Relaxed structures from a DFT study of Te on Si's site at the Frank partial of interstitial type in Si (Fd-3m)

They can include metastable forms and reference structures, such as a clean host or a free molecule. Learned potentials proposed many of the starting structures, and made any amorphous part.

The defect in the dipole's cell (Si623Te), relaxed in r2SCAN:
624
Lattice="20.0514 -20.3168 -0.0005 20.2121 20.3168 -0.0013 0 0 15.3992" pbc="T T T"
Si 25.356 -12.399 0.02
Si 18.638 -9.768 0.017
Si 14.145 -9.111 0.001
Si 20.884 -9.032 0.039
Si 14.149 -6.733 0.041
Si 25.561 6.795 0.037
Si 18.804 9.021 0.038
Si 25.593 9.188 -0.001
Si 21.053 9.77 0.016
Si 14.337 12.4 0.022
Si 25.371 -10.057 0.059
Si 27.657 -9.531 0.105
Si 27.652 -7.151 0.122
Si 20.898 -6.688 0.08
Si 29.918 -6.575 0.135
Si 23.171 -6.023 0.102
Si 16.379 -5.88 0.067
Si 23.191 -3.664 0.141
Si 16.385 -3.506 0.118
Si 11.8 -2.802 0.119
Si 18.66 -2.736 0.13
Si 21.032 2.742 0.127
Te 28.026 2.727 0.072
Si 23.307 3.529 0.116
Si 16.453 3.605 0.14
Si 23.333 5.91 0.064
Si 16.499 5.981 0.1
Si 9.778 6.559 0.133
Si 18.779 6.669 0.078
Si 12.044 7.139 0.12
Si 12.041 9.519 0.104
Si 14.324 10.056 0.06
Si 29.934 -4.184 0.181
Si 25.466 -2.994 0.17
Si 18.705 -0.366 0.194
Si 20.978 0.37 0.194
Si 14.167 2.896 0.168
Si 9.757 4.163 0.177
Si 25.391 -0.618 0.3
Si 14.174 0.477 0.281
Si 11.913 -0.289 0.425
Si 27.645 -0.125 0.513
Si 8.296 -1.333 1.47
Si 31.345 1.376 1.459
Si 6.008 -1.132 1.595
Si 33.638 1.161 1.6
Si 19.738 -19.147 1.75
Si 35.826 -1.937 1.738
Si 33.713 -1.103 1.658
Si 5.948 1.128 1.653
Si 3.838 1.955 1.737
Si 37.804 1.981 1.732
Si 22.082 18.35 1.73
Si 19.934 19.159 1.748
Si 17.557 -15.993 1.834
Si 6.388 -4.76 1.838
Si 8.505 -3.627 1.839
Si 31.193 3.691 1.817
Si 33.314 4.803 1.836
Si 22.13 16.008 1.833
Si 24.116 -16.063 1.868
Si 19.752 -15.205 1.853
Si 26.442 -13.255 1.945
Si 13.087 -13.183 1.864
Si 19.75 -12.875 1.896
Si 15.269 -12.219 1.888
Si 21.985 -12.152 1.919
Si 15.274 -9.86 1.924
Si 10.82 -9.538 1.886
Si 17.502 -9.016 1.947
Si 10.865 -7.169 1.886
Si 33.326 -4.732 1.9
Si 35.619 -4.24 1.869
Si 6.361 4.737 1.898
Si 26.754 6.063 1.943
Si 28.861 7.26 1.876
Si 22.204 9.031 1.943
Si 28.904 9.628 1.888
Si 24.432 9.891 1.92
Si 17.707 12.155 1.919
Si 24.438 12.249 1.883
Si 19.942 12.884 1.895
Si 26.62 13.231 1.862
Si 13.251 13.258 1.947
Si 19.935 15.216 1.852
Si 28.741 -10.447 2.033
Si 22.004 -9.819 1.962
Si 24.28 -9.199 1.988
Si 31.003 -7.506 2.045
Si 24.297 -6.841 2.026
Si 17.515 -6.655 1.989
Si 12.983 -6.01 1.97
Si 19.774 -5.89 2.01
Si 12.97 -3.58 2.035
Si 24.444 2.705 2.037
Si 19.885 3.528 2.049
Si 19.921 5.892 2.006
Si 13.111 6.206 2.049
Si 22.184 6.667 1.986
Si 15.391 6.827 2.022
Si 8.695 7.492 2.043
Si 15.413 9.191 1.986
Si 17.689 9.819 1.96
Si 10.958 10.435 2.034
Si 26.579 -6.231 2.055
Si 26.605 -3.832 2.092
Si 19.801 -3.527 2.053
Si 22.086 -2.81 2.071
Si 15.229 -2.728 2.051
Si 22.097 -0.431 2.133
Si 17.568 0.423 2.127
Si 17.596 2.799 2.068
Si 10.793 3.157 2.136
Si 26.663 3.635 2.138
Si 13.072 3.801 2.084
Si 28.897 -3.237 2.17
Si 15.303 -0.335 2.179
Si 24.358 0.309 2.191
Si 10.876 0.721 2.425
Si 28.803 -0.842 2.495
Si 8.823 -0.064 3.333
Si 30.841 0.086 3.323
Si 5.031 -1.923 3.542
Si 34.634 1.95 3.542
Si 32.517 -1.581 3.579
Si 2.875 -1.158 3.645
Si 36.789 1.175 3.643
Si 7.149 1.598 3.573
Si 20.751 -18.344 3.679
Si 36.832 -1.14 3.662
Si 2.838 1.155 3.662
Si 18.919 18.356 3.677
Si 20.828 -16.002 3.773
Si 23.045 -15.266 3.796
Si 16.469 -15.222 3.766
Si 23.076 -12.954 3.841
Si 16.432 -12.899 3.808
Si 18.645 -12.098 3.826
Si 11.957 -10.215 3.811
Si 9.712 -6.524 3.8
Si 5.182 -4.212 3.753
Si 9.729 -4.138 3.788
Si 32.241 -3.874 3.821
Si 7.445 3.882 3.819
Si 29.966 4.186 3.771
Si 34.513 4.243 3.752
Si 29.991 6.577 3.791
Si 32.124 7.739 3.791
Si 25.598 9.181 3.842
Si 27.75 10.268 3.812
Si 21.055 12.111 3.823
Si 27.791 12.629 3.794
Si 23.268 12.921 3.804
Si 16.615 12.96 3.841
Si 23.227 15.243 3.763
Si 16.64 15.275 3.796
Si 18.857 16.013 3.773
Si 25.357 -12.4 3.872
Si 25.371 -10.059 3.911
Si 18.648 -9.758 3.868
Si 14.117 -9.153 3.851
Si 20.896 -9.015 3.89
Si 14.133 -6.762 3.891
Si 20.918 -6.665 3.931
Si 16.366 -5.896 3.918
Si 23.344 5.903 3.906
Si 18.779 6.669 3.928
Si 25.582 6.781 3.876
Si 18.804 9.021 3.888
Si 21.053 9.77 3.865
Si 14.325 10.055 3.91
Si 14.337 12.399 3.872
Si 27.657 -9.534 3.957
Si 27.654 -7.156 3.976
Si 29.924 -6.595 3.998
Si 23.197 -5.983 3.953
Si 23.235 -3.608 3.993
Si 16.377 -3.517 3.97
Si 25.521 -2.908 4.023
Si 11.799 -2.802 3.97
Si 18.653 -2.742 3.981
Si 18.7 -0.37 4.046
Si 20.972 0.368 4.049
Si 21.035 2.741 3.976
Si 27.921 2.795 3.98
Si 14.167 2.896 4.018
Si 23.316 3.519 3.966
Si 16.453 3.605 3.99
Si 9.758 4.163 4.027
Si 16.499 5.981 3.95
Si 9.779 6.559 3.983
Si 12.044 7.139 3.971
Si 12.042 9.519 3.956
Si 29.94 -4.212 4.053
Si 25.507 -0.487 4.139
Si 14.173 0.476 4.131
Si 11.913 -0.29 4.276
Si 27.772 0.265 4.292
Si 8.295 -1.333 5.32
Si 31.373 1.352 5.322
Si 6.008 -1.132 5.445
Si 33.663 1.153 5.448
Si 33.725 -1.11 5.505
Si 5.948 1.129 5.503
Si 19.735 -19.146 5.598
Si 35.834 -1.943 5.588
Si 3.837 1.955 5.588
Si 37.799 1.982 5.579
Si 22.08 18.351 5.579
Si 19.932 19.159 5.598
Si 24.117 -16.063 5.718
Si 17.56 -15.993 5.685
Si 19.755 -15.204 5.703
Si 13.077 -13.197 5.712
Si 19.754 -12.873 5.747
Si 15.262 -12.224 5.734
Si 10.812 -9.56 5.736
Si 10.858 -7.183 5.734
Si 6.385 -4.759 5.689
Si 33.328 -4.73 5.748
Si 35.623 -4.245 5.72
Si 8.503 -3.626 5.688
Si 31.184 3.654 5.675
Si 6.362 4.737 5.747
Si 33.301 4.793 5.681
Si 28.843 7.223 5.728
Si 28.893 9.603 5.734
Si 24.438 12.246 5.731
Si 19.942 12.883 5.745
Si 26.617 13.233 5.712
Si 19.935 15.215 5.702
Si 22.128 16.009 5.681
Si 26.443 -13.256 5.795
Si 21.989 -12.147 5.769
Si 15.271 -9.867 5.773
Si 22.01 -9.813 5.812
Si 24.286 -9.189 5.837
Si 17.5 -9.016 5.796
Si 17.516 -6.655 5.838
Si 12.978 -6.022 5.819
Si 26.73 6.044 5.81
Si 22.19 6.663 5.83
Si 22.205 9.027 5.79
Si 15.414 9.19 5.837
Si 17.689 9.819 5.81
Si 24.434 9.886 5.765
Si 17.707 12.155 5.768
Si 13.252 13.258 5.797
Si 28.743 -10.448 5.885
Si 31.006 -7.513 5.905
Si 24.306 -6.827 5.874
Si 26.587 -6.212 5.901
Si 19.778 -5.885 5.858
Si 26.621 -3.805 5.939
Si 12.966 -3.587 5.885
Si 19.808 -3.522 5.901
Si 22.096 -2.795 5.921
Si 15.225 -2.733 5.901
Si 24.472 2.736 5.897
Si 17.597 2.798 5.918
Si 19.886 3.528 5.898
Si 26.73 3.604 5.879
Si 13.072 3.8 5.934
Si 19.924 5.891 5.854
Si 13.112 6.205 5.899
Si 15.392 6.827 5.872
Si 8.696 7.491 5.893
Si 10.96 10.429 5.889
Si 28.899 -3.168 5.994
Si 22.119 -0.419 5.978
Si 15.3 -0.338 6.029
Si 24.385 0.34 6.034
Si 17.565 0.422 5.978
Si 10.793 3.157 5.986
Si 28.812 -0.728 6.295
Si 10.876 0.721 6.275
Si 8.822 -0.063 7.182
Si 30.857 0.082 7.192
Si 5.029 -1.921 7.391
Si 32.531 -1.582 7.43
Si 7.148 1.598 7.423
Si 34.639 1.944 7.397
Si 20.748 -18.343 7.528
Si 2.872 -1.157 7.495
Si 36.833 -1.14 7.513
Si 2.835 1.155 7.511
Si 36.795 1.174 7.496
Si 18.919 18.355 7.528
Si 20.833 -16.001 7.622
Si 23.049 -15.265 7.645
Si 16.461 -15.224 7.613
Si 9.709 -6.531 7.649
Si 5.179 -4.209 7.602
Si 9.726 -4.142 7.636
Si 29.964 4.175 7.626
Si 34.503 4.236 7.598
Si 29.991 6.568 7.644
Si 32.122 7.733 7.64
Si 27.787 12.622 7.641
Si 23.225 15.243 7.611
Si 16.642 15.273 7.647
Si 18.858 16.012 7.623
Si 23.08 -12.952 7.69
Si 16.428 -12.902 7.655
Si 25.359 -12.396 7.72
Si 18.642 -12.098 7.674
Si 11.956 -10.22 7.663
Si 18.648 -9.758 7.717
Si 14.116 -9.156 7.7
Si 20.897 -9.013 7.739
Si 14.133 -6.764 7.741
Si 32.245 -3.871 7.671
Si 7.445 3.881 7.669
Si 25.57 6.786 7.733
Si 18.805 9.02 7.737
Si 25.588 9.181 7.696
Si 21.055 9.767 7.714
Si 27.745 10.258 7.66
Si 21.055 12.11 7.673
Si 14.338 12.4 7.722
Si 23.267 12.921 7.651
Si 16.617 12.959 7.691
Si 25.375 -10.054 7.759
Si 27.66 -9.526 7.805
Si 27.655 -7.145 7.822
Si 20.921 -6.662 7.779
Si 29.92 -6.564 7.837
Si 23.2 -5.977 7.801
Si 16.368 -5.896 7.766
Si 23.241 -3.601 7.842
Si 16.38 -3.516 7.818
Si 11.797 -2.806 7.819
Si 18.657 -2.74 7.83
Si 21.038 2.746 7.827
Si 27.902 2.819 7.813
Si 23.317 3.526 7.815
Si 16.454 3.605 7.84
Si 23.337 5.908 7.763
Si 16.501 5.98 7.8
Si 9.779 6.557 7.833
Si 18.782 6.668 7.777
Si 12.045 7.135 7.822
Si 12.044 9.513 7.807
Si 14.325 10.055 7.76
Si 29.935 -4.165 7.886
Si 25.527 -2.895 7.872
Si 18.706 -0.368 7.894
Si 20.982 0.374 7.894
Si 14.166 2.895 7.868
Si 9.758 4.162 7.877
Si 25.516 -0.473 7.986
Si 14.172 0.475 7.981
Si 11.911 -0.292 8.125
Si 27.775 0.297 8.14
Si 8.295 -1.332 9.168
Si 31.377 1.358 9.181
Si 6.007 -1.132 9.294
Si 33.665 1.154 9.304
Si 19.736 -19.147 9.45
Si 35.834 -1.943 9.44
Si 33.724 -1.109 9.363
Si 5.947 1.129 9.352
Si 3.836 1.955 9.437
Si 37.801 1.981 9.433
Si 22.08 18.349 9.43
Si 19.932 19.158 9.449
Si 17.563 -15.993 9.528
Si 19.757 -15.203 9.549
Si 6.384 -4.757 9.535
Si 8.502 -3.625 9.537
Si 31.186 3.659 9.528
Si 33.305 4.795 9.533
Si 22.13 16.007 9.532
Si 24.117 -16.063 9.568
Si 26.443 -13.255 9.644
Si 13.079 -13.195 9.561
Si 19.755 -12.872 9.593
Si 15.264 -12.223 9.583
Si 21.99 -12.146 9.617
Si 15.272 -9.866 9.622
Si 10.812 -9.558 9.587
Si 17.501 -9.016 9.644
Si 10.859 -7.182 9.584
Si 33.328 -4.73 9.6
Si 35.623 -4.244 9.569
Si 6.361 4.737 9.597
Si 28.844 7.227 9.579
Si 22.203 9.03 9.644
Si 28.894 9.606 9.584
Si 24.429 9.894 9.616
Si 17.708 12.154 9.619
Si 24.435 12.252 9.58
Si 19.943 12.883 9.595
Si 26.616 13.235 9.559
Si 13.252 13.259 9.647
Si 19.936 15.215 9.552
Si 28.742 -10.447 9.732
Si 22.011 -9.812 9.66
Si 24.287 -9.188 9.685
Si 31.003 -7.506 9.741
Si 24.307 -6.825 9.722
Si 17.517 -6.654 9.687
Si 26.588 -6.209 9.75
Si 12.978 -6.021 9.668
Si 19.779 -5.884 9.707
Si 12.966 -3.587 9.733
Si 19.809 -3.521 9.75
Si 15.226 -2.732 9.749
Si 24.471 2.738 9.747
Si 19.886 3.528 9.748
Si 26.726 3.61 9.72
Si 19.923 5.892 9.707
Si 26.73 6.052 9.663
Si 13.112 6.204 9.749
Si 22.187 6.666 9.686
Si 15.392 6.827 9.721
Si 8.695 7.492 9.742
Si 15.415 9.19 9.686
Si 17.69 9.818 9.66
Si 10.959 10.434 9.731
Si 26.622 -3.801 9.786
Si 28.9 -3.155 9.847
Si 22.097 -2.795 9.769
Si 22.119 -0.418 9.826
Si 17.568 0.422 9.825
Si 17.597 2.798 9.768
Si 10.793 3.157 9.836
Si 13.072 3.8 9.784
Si 15.302 -0.338 9.877
Si 24.385 0.342 9.881
Si 28.808 -0.711 10.149
Si 10.875 0.721 10.124
Si 8.822 -0.064 11.032
Si 30.854 0.098 11.054
Si 5.03 -1.923 11.242
Si 32.52 -1.578 11.283
Si 2.874 -1.158 11.345
Si 36.792 1.173 11.348
Si 7.148 1.598 11.272
Si 34.637 1.949 11.254
Si 20.75 -18.344 11.379
Si 36.832 -1.141 11.365
Si 2.837 1.155 11.362
Si 34.522 4.244 11.44
Si 18.919 18.355 11.379
Si 20.828 -16.002 11.472
Si 23.045 -15.266 11.495
Si 16.477 -15.22 11.458
Si 23.077 -12.953 11.539
Si 16.435 -12.898 11.501
Si 18.647 -12.096 11.521
Si 11.957 -10.213 11.514
Si 14.117 -9.152 11.549
Si 7.578 -7.682 11.488
Si 9.712 -6.521 11.497
Si 5.182 -4.212 11.454
Si 9.728 -4.136 11.484
Si 32.243 -3.87 11.521
Si 7.445 3.881 11.519
Si 29.971 4.19 11.477
Si 29.992 6.581 11.497
Si 32.126 7.741 11.488
Si 25.592 9.198 11.543
Si 27.748 10.276 11.505
Si 21.055 12.111 11.524
Si 23.268 12.921 11.505
Si 16.616 12.96 11.541
Si 23.227 15.243 11.463
Si 16.641 15.274 11.497
Si 18.858 16.012 11.473
Si 25.357 -12.399 11.569
Si 25.372 -10.058 11.607
Si 18.65 -9.756 11.565
Si 20.898 -9.013 11.587
Si 14.133 -6.761 11.59
Si 20.92 -6.663 11.628
Si 23.198 -5.981 11.65
Si 16.367 -5.895 11.615
Si 27.911 2.816 11.643
Si 23.34 5.908 11.617
Si 16.499 5.981 11.65
Si 18.779 6.669 11.627
Si 25.569 6.805 11.577
Si 18.804 9.021 11.589
Si 21.053 9.77 11.565
Si 14.325 10.056 11.609
Si 14.337 12.4 11.572
Si 27.657 -9.531 11.653
Si 27.653 -7.151 11.669
Si 29.92 -6.578 11.678
Si 29.935 -4.188 11.723
Si 23.237 -3.606 11.691
Si 16.378 -3.516 11.667
Si 25.524 -2.902 11.721
Si 11.799 -2.801 11.668
Si 18.655 -2.741 11.677
Si 18.705 -0.369 11.742
Si 20.979 0.369 11.743
Si 21.035 2.742 11.678
Si 14.167 2.896 11.718
Si 23.315 3.524 11.663
Si 16.453 3.605 11.69
Si 9.758 4.163 11.726
Si 9.779 6.559 11.682
Si 12.044 7.139 11.67
Si 12.042 9.52 11.654
Si 25.505 -0.48 11.834
Si 14.174 0.476 11.83
Si 11.913 -0.29 11.974
Si 27.759 0.287 12.005
Si 8.296 -1.333 13.019
Si 6.008 -1.133 13.144
Si 31.367 1.371 13.054
Si 33.717 -1.106 13.215
Si 5.948 1.128 13.202
Si 33.656 1.157 13.158
Si 19.736 -19.147 13.3
Si 35.828 -1.94 13.291
Si 3.837 1.955 13.287
Si 37.8 1.981 13.282
Si 22.081 18.35 13.28
Si 19.933 19.159 13.299
Si 24.116 -16.063 13.417
Si 17.558 -15.993 13.382
Si 19.753 -15.205 13.401
Si 13.093 -13.178 13.407
Si 19.751 -12.875 13.445
Si 15.274 -12.216 13.429
Si 10.818 -9.536 13.436
Si 10.863 -7.168 13.432
Si 6.388 -4.76 13.388
Si 33.326 -4.731 13.449
Si 35.621 -4.243 13.419
Si 8.505 -3.627 13.388
Si 26.643 3.706 13.429
Si 31.221 3.694 13.365
Si 6.361 4.737 13.447
Si 33.332 4.81 13.371
Si 28.856 7.272 13.425
Si 28.898 9.636 13.427
Si 24.439 12.249 13.433
Si 19.942 12.884 13.445
Si 26.62 13.231 13.412
Si 19.935 15.215 13.402
Si 22.129 16.008 13.383
Si 26.442 -13.255 13.494
Si 21.986 -12.151 13.467
Si 15.277 -9.858 13.471
Si 22.006 -9.817 13.51
Si 24.282 -9.196 13.534
Si 17.504 -9.014 13.492
Si 17.516 -6.653 13.536
Si 12.983 -6.01 13.518
Si 26.735 6.104 13.514
Si 22.184 6.668 13.534
Si 22.204 9.031 13.493
Si 15.413 9.191 13.536
Si 17.689 9.82 13.51
Si 24.433 9.891 13.469
Si 17.707 12.156 13.469
Si 13.251 13.259 13.496
Si 28.741 -10.447 13.582
Si 31.002 -7.503 13.592
Si 24.299 -6.836 13.571
Si 26.582 -6.223 13.597
Si 19.776 -5.889 13.556
Si 26.615 -3.821 13.632
Si 12.969 -3.58 13.583
Si 19.803 -3.525 13.598
Si 22.087 -2.808 13.618
Si 15.229 -2.728 13.599
Si 24.452 2.722 13.606
Si 17.596 2.799 13.617
Si 19.884 3.528 13.597
Si 13.072 3.8 13.633
Si 19.921 5.892 13.556
Si 13.111 6.206 13.598
Si 15.391 6.827 13.572
Si 8.695 7.492 13.592
Si 10.957 10.436 13.582
Si 28.903 -3.194 13.676
Si 22.109 -0.429 13.676
Si 15.303 -0.336 13.727
Si 24.375 0.313 13.738
Si 17.568 0.423 13.675
Si 10.792 3.157 13.686
Si 28.788 -0.781 13.999
Si 10.876 0.721 13.975
Si 8.823 -0.065 14.882
Si 30.819 0.074 14.896
Si 5.031 -1.923 15.091
Si 32.509 -1.581 15.131
Si 7.149 1.598 15.122
Si 34.638 1.946 15.103
Si 20.751 -18.344 15.228
Si 2.876 -1.158 15.195
Si 36.833 -1.14 15.214
Si 2.838 1.155 15.211
Si 36.793 1.174 15.198
Si 18.92 18.356 15.228
Si 20.829 -16.002 15.322
Si 23.046 -15.266 15.345
Si 16.463 -15.226 15.313
Si 9.713 -6.525 15.349
Si 5.182 -4.212 15.303
Si 9.73 -4.138 15.336
Si 34.506 4.238 15.299
Si 30.156 4.482 15.3
Si 30.081 6.774 15.337
Si 32.196 7.844 15.336
Si 27.793 12.627 15.341
Si 23.227 15.243 15.313
Si 16.64 15.276 15.347
Si 18.857 16.012 15.323
Si 23.076 -12.953 15.39
Si 16.426 -12.904 15.355
Si 18.638 -12.106 15.374
Si 11.998 -10.141 15.361
Si 32.242 -3.874 15.372
Si 7.444 3.881 15.369
Si 27.75 10.265 15.361
Si 21.056 12.112 15.374
Si 23.268 12.921 15.354
Si 16.615 12.961 15.391
